Relaxed surfaces of Zr2HfN4 (Pnma)

Miller indices refer to the conventional cell with roughly a = 9.8 Å, b = 3.3 Å, c = 10.8 Å. A slab's termination, or an adsorbate's site, needn't be the most stable one. Unless it was free, the lattice is the bulk crystal's, which may come from another functional.

A (201) slab (12 Hf, 48 N and 24 Zr atoms), relaxed in r2SCAN:
84
Lattice="3.2605 0 0 0 23.6499 0 0 0 30.7016" pbc="T T F"
N 2.445 5.958 8.098
Zr 0.815 4.864 8.748
N 2.445 15.364 9.373
Hf 2.445 7.489 9.546
N 0.815 9.04 9.61
N 0.815 18.531 9.723
Zr 2.445 10.79 9.845
N 0.815 12.1 9.842
N 0.815 21.597 9.887
N 2.445 3.482 9.982
Zr 0.815 14.4 10.092
N 0.815 6.116 10.305
Hf 2.445 17.327 10.254
Zr 2.445 20.354 10.29
Hf 0.815 2.558 11.104
Zr 0.815 22.858 11.487
N 2.445 1.024 11.746
N 0.815 16.233 11.721
Zr 2.445 5.405 11.789
N 2.445 7.629 11.805
N 2.445 13.523 11.79
N 2.445 10.598 11.935
N 2.445 18.903 12.011
N 2.445 21.684 12.029
Zr 0.815 8.868 12.123
Hf 0.815 12.238 12.277
N 0.815 4.107 12.363
Zr 2.445 15.279 12.978
Zr 0.815 18.27 13.067
N 2.445 5.627 13.922
Zr 2.445 0.947 14.045
Hf 2.445 21.321 14.041
N 0.815 8.759 14.207
N 0.815 14.559 14.172
N 0.815 22.909 14.163
N 0.815 11.667 14.269
N 0.815 2.2 14.401
Zr 0.815 4.427 14.513
N 2.445 17.103 14.465
N 0.815 19.892 14.499
Zr 2.445 10.456 14.896
Hf 2.445 7.419 14.997
Hf 0.815 16.231 15.705
Zr 0.815 13.194 15.805
N 2.445 3.758 16.202
N 0.815 6.547 16.237
Zr 2.445 19.223 16.188
N 2.445 21.45 16.3
N 2.445 11.983 16.432
N 2.445 0.741 16.538
N 2.445 9.091 16.53
N 2.445 14.891 16.494
Hf 0.815 2.329 16.661
Zr 0.815 22.703 16.657
N 0.815 18.022 16.78
Zr 2.445 5.38 17.635
Zr 0.815 8.371 17.724
N 2.445 19.543 18.339
Hf 2.445 11.412 18.425
Zr 2.445 14.782 18.579
N 0.815 1.966 18.673
N 0.815 4.747 18.69
N 0.815 13.052 18.767
N 0.815 10.127 18.911
N 0.815 16.021 18.896
Zr 0.815 18.245 18.912
N 2.445 7.417 18.981
N 0.815 22.626 18.955
Zr 2.445 0.792 19.214
Hf 2.445 21.092 19.598
Zr 0.815 3.296 20.411
Hf 0.815 6.323 20.447
N 2.445 17.534 20.396
Zr 2.445 9.25 20.609
N 0.815 20.168 20.72
N 2.445 2.053 20.815
N 2.445 11.55 20.859
Zr 0.815 12.86 20.857
N 2.445 5.119 20.978
N 2.445 14.61 21.092
Hf 0.815 16.161 21.155
N 0.815 8.286 21.329
Zr 2.445 18.786 21.954
N 0.815 17.692 22.603

A (101) slab (8 Hf, 32 N and 16 Zr atoms), relaxed in r2SCAN:
56
Lattice="3.2605 0 0 0 14.6006 0 0 0 30.1406" pbc="T T F"
N 2.445 11.607 7.639
Hf 0.815 10.526 8.408
Zr 2.445 13.533 8.374
N 2.445 8.922 8.801
N 2.445 1.061 8.9
N 2.445 5.974 9.19
Zr 0.815 7.375 9.234
N 0.815 13.366 9.533
Zr 2.445 4.128 10.08
Hf 0.815 0.996 10.177
N 0.815 10.789 10.452
N 0.815 3.068 10.729
N 0.815 7.836 11.242
Zr 2.445 9.796 11.283
Zr 0.815 12.745 11.615
N 2.445 14.503 11.582
N 2.445 4.861 12.014
Hf 2.445 6.929 12.399
N 2.445 11.661 12.43
Zr 0.815 3.903 12.939
N 2.445 8.929 13.336
Zr 2.445 0.519 13.542
N 0.815 1.859 13.505
N 0.815 6.448 13.912
N 0.815 13.493 14.109
Hf 2.445 11.987 14.461
Zr 0.815 8.775 14.652
N 2.445 3.836 14.769
N 0.815 10.764 15.371
Zr 2.445 5.826 15.489
Hf 0.815 2.614 15.68
N 2.445 1.107 16.032
N 2.445 8.152 16.228
N 2.445 12.742 16.635
Zr 0.815 14.082 16.598
N 0.815 5.671 16.804
Zr 2.445 10.698 17.201
N 0.815 2.94 17.711
Hf 0.815 7.672 17.742
N 0.815 9.74 18.127
Zr 2.445 1.855 18.525
N 0.815 0.098 18.558
Zr 0.815 4.805 18.857
N 2.445 6.765 18.898
N 2.445 11.533 19.412
N 2.445 3.812 19.688
Hf 2.445 13.605 19.964
Zr 0.815 10.472 20.061
N 2.445 1.235 20.608
Zr 2.445 7.226 20.907
N 0.815 8.627 20.951
N 0.815 13.54 21.24
N 0.815 5.678 21.339
Hf 2.445 4.074 21.732
Zr 0.815 1.068 21.767
N 0.815 2.994 22.502

A (100) slab (8 Hf, 32 N and 16 Zr atoms), relaxed in r2SCAN:
56
Lattice="3.2605 0 0 0 10.7415 0 0 0 34.5991" pbc="T T F"
N 0.815 7.835 7.515
Hf 2.445 9.093 7.792
N 0.815 10.62 8.496
N 0.815 5.091 8.786
Zr 2.445 6.316 8.758
Zr 2.445 1.203 9.356
N 2.445 8.365 9.759
N 0.815 2.373 10.001
Zr 0.815 9.354 10.622
Zr 0.815 4.404 10.741
N 2.445 5.716 10.886
N 2.445 0.197 11.225
Hf 0.815 1.645 12.142
N 2.445 3.015 12.276
N 0.815 8.38 12.464
Hf 2.445 6.873 12.611
N 0.815 5.582 13.466
N 0.815 0.312 13.772
Zr 2.445 9.728 13.791
Zr 2.445 4.017 14.132
N 2.445 7.786 14.749
N 0.815 2.968 14.924
Zr 0.815 6.729 15.537
N 2.445 10.425 15.843
Zr 0.815 1.006 15.874
N 2.445 5.185 16.267
Hf 0.815 3.821 17.068
N 2.445 2.343 17.18
N 0.815 7.714 17.419
Hf 2.445 9.192 17.531
N 0.815 10.556 18.332
Zr 2.445 6.377 18.725
N 0.815 5.055 18.756
Zr 2.445 1.359 19.062
N 2.445 8.338 19.675
N 0.815 2.415 19.85
Zr 0.815 9.387 20.468
Zr 0.815 4.357 20.808
N 2.445 5.682 20.827
N 2.445 0.211 21.133
Hf 0.815 1.502 21.988
N 2.445 3.009 22.135
N 0.815 8.386 22.323
Hf 2.445 7.016 22.458
N 0.815 5.567 23.374
N 0.815 0.346 23.713
Zr 2.445 9.775 23.858
Zr 2.445 3.983 23.977
N 2.445 7.744 24.598
N 0.815 2.994 24.84
Zr 0.815 6.573 25.243
Zr 0.815 0.945 25.841
N 2.445 10.462 25.813
N 2.445 5.249 26.103
Hf 0.815 3.722 26.807
N 2.445 2.464 27.084

A (301) slab (16 Hf, 64 N and 32 Zr atoms), relaxed in r2SCAN with the first 61 atoms held:
112
Lattice="3.2605 0 0 0 33.7079 0 0 0 30.1055" pbc="T T F"
N 0.815 2.329 11.744
N 2.445 21.98 11.828
Hf 0.815 26.298 11.769
Zr 0.815 4.495 12.066
Zr 2.445 15.35 12.067
N 0.815 8.776 12.318
N 2.445 24.932 12.345
Zr 0.815 18.358 12.596
Zr 2.445 29.213 12.597
N 0.815 11.728 12.835
Hf 2.445 7.41 12.894
N 2.445 31.379 12.919
N 0.815 27.965 13.024
Zr 2.445 10.455 13.181
N 0.815 14.596 13.151
Zr 0.815 32.611 13.394
N 2.445 0.589 13.642
N 2.445 3.589 13.722
N 2.445 17.101 13.747
Hf 2.445 21.304 13.803
Hf 0.815 2.135 14.012
N 0.815 6.338 14.068
N 0.815 19.85 14.092
N 0.815 22.85 14.173
Zr 2.445 24.536 14.42
Zr 0.815 12.984 14.633
N 2.445 8.843 14.663
N 2.445 29.182 14.79
Hf 0.815 16.029 14.92
N 0.815 25.768 14.895
N 2.445 11.711 14.98
Zr 2.445 5.081 15.219
Zr 0.815 27.934 15.218
N 2.445 14.663 15.496
N 0.815 32.215 15.47
Zr 0.815 8.089 15.747
Zr 2.445 18.944 15.748
N 0.815 1.459 15.986
Hf 2.445 30.849 16.045
N 2.445 21.11 16.071
N 0.815 17.696 16.176
Zr 2.445 0.187 16.332
N 0.815 4.327 16.303
Zr 0.815 22.342 16.546
N 2.445 24.028 16.793
N 2.445 6.832 16.898
N 2.445 27.028 16.874
Hf 2.445 11.035 16.954
N 0.815 9.581 17.243
Hf 0.815 25.574 17.163
N 0.815 29.777 17.219
N 0.815 12.581 17.324
Zr 2.445 14.267 17.572
Zr 0.815 2.715 17.785
N 2.445 32.282 17.814
N 2.445 18.913 17.942
N 0.815 15.499 18.046
N 2.445 1.442 18.131
Hf 0.815 5.76 18.072
Zr 0.815 17.666 18.369
Zr 2.445 28.52 18.37
Hf 2.445 8.091 7.708
N 0.815 6.838 7.803
N 0.815 9.828 7.947
Zr 2.445 11.378 8.335
N 2.445 16.01 8.48
N 0.815 12.739 8.568
Zr 0.815 14.956 9.068
N 2.445 30.095 9.05
N 0.815 19.088 9.268
Zr 2.445 5.678 9.51
Zr 0.815 28.923 9.586
Hf 2.445 17.784 9.663
N 0.815 22.087 9.741
N 2.445 7.978 9.804
N 0.815 4.54 9.909
Zr 2.445 20.755 9.996
Zr 0.815 9.185 10.263
N 2.445 10.917 10.418
N 2.445 13.841 10.648
Hf 2.445 31.5 10.64
N 2.445 27.387 10.669
Hf 0.815 12.502 10.886
N 0.815 16.527 10.917
N 0.815 33.089 10.982
N 0.815 30.097 11.21
Zr 2.445 1.05 11.473
Zr 0.815 23.113 11.469
N 2.445 19.174 11.596
N 2.445 5.761 11.672
N 2.445 4.475 18.552
Zr 2.445 8.528 18.741
Zr 0.815 31.377 18.77
N 0.815 21.946 18.912
N 0.815 24.914 19.089
N 0.815 7.514 19.341
N 2.445 10.85 19.305
Hf 2.445 20.342 19.355
Zr 2.445 23.649 19.399
N 0.815 27.706 19.415
Zr 0.815 12.113 19.5
N 2.445 16.743 19.774
N 2.445 13.767 19.977
N 2.445 30.223 19.966
Hf 0.815 15.319 20.298
N 0.815 19.31 20.361
Zr 0.815 25.934 20.962
Hf 0.815 28.915 21.095
N 2.445 24.675 21.201
Zr 2.445 17.79 21.464
N 2.445 27.758 21.704
N 0.815 16.628 21.964
